Relaxed structures: I4/mmm MoSi2(001) on R3m MoS2(0001)

5 cells of MoSi2(001) on 6 of MoS2(0001), with [100] along [1-210]; the film is strained by +3.3% and −0.6% in the plane and −0.1% along its normal. The learned potential PET-MAD placed the film on the substrate, for up to three pairs of terminations. DFT then relaxed up to 6 Å on each side of the interface, with the rest of the substrate held and the rest of the film rigid, and the same atoms of each slab alone.

The strained slab of I4/mmm MoSi2(001) alone (15 Mo and 30 Si atoms), relaxed in r2SCAN+rVV10:
45
Lattice="3.1776 0 0 0 16.5111 0 0 0 24" pbc="T T F"
Si 1.606 0.392 6.96
Si 1.606 3.695 6.96
Si 1.606 6.997 6.96
Si 1.606 10.299 6.96
Si 1.606 13.601 6.96
Mo 0.018 2.043 8.136
Mo 0.018 5.346 8.136
Mo 0.018 8.648 8.136
Mo 0.018 11.95 8.136
Mo 0.018 15.252 8.136
Si 1.606 0.392 9.423
Si 1.606 3.695 9.423
Si 1.606 6.997 9.423
Si 1.606 10.299 9.423
Si 1.606 13.601 9.423
Si 0.017 2.043 10.71
Si 0.017 5.346 10.71
Si 0.017 8.648 10.71
Si 0.017 11.95 10.71
Si 0.017 15.252 10.71
Mo 1.606 0.392 12.005
Mo 1.606 3.695 12.005
Mo 1.606 6.997 12.005
Mo 1.606 10.299 12.005
Mo 1.606 13.601 12.005
Si 0.017 2.044 13.273
Si 0.017 5.346 13.273
Si 0.017 8.649 13.273
Si 0.017 11.951 13.273
Si 0.017 15.253 13.273
Si 1.61 0.393 14.566
Si 1.61 3.695 14.566
Si 1.61 6.997 14.566
Si 1.61 10.299 14.566
Si 1.61 13.601 14.566
Mo 0.021 2.043 15.825
Mo 0.021 5.345 15.825
Mo 0.021 8.647 15.825
Mo 0.021 11.949 15.825
Mo 0.021 15.252 15.825
Si 1.613 0.39 17.046
Si 1.613 3.692 17.046
Si 1.613 6.995 17.046
Si 1.613 10.297 17.046
Si 1.613 13.599 17.046
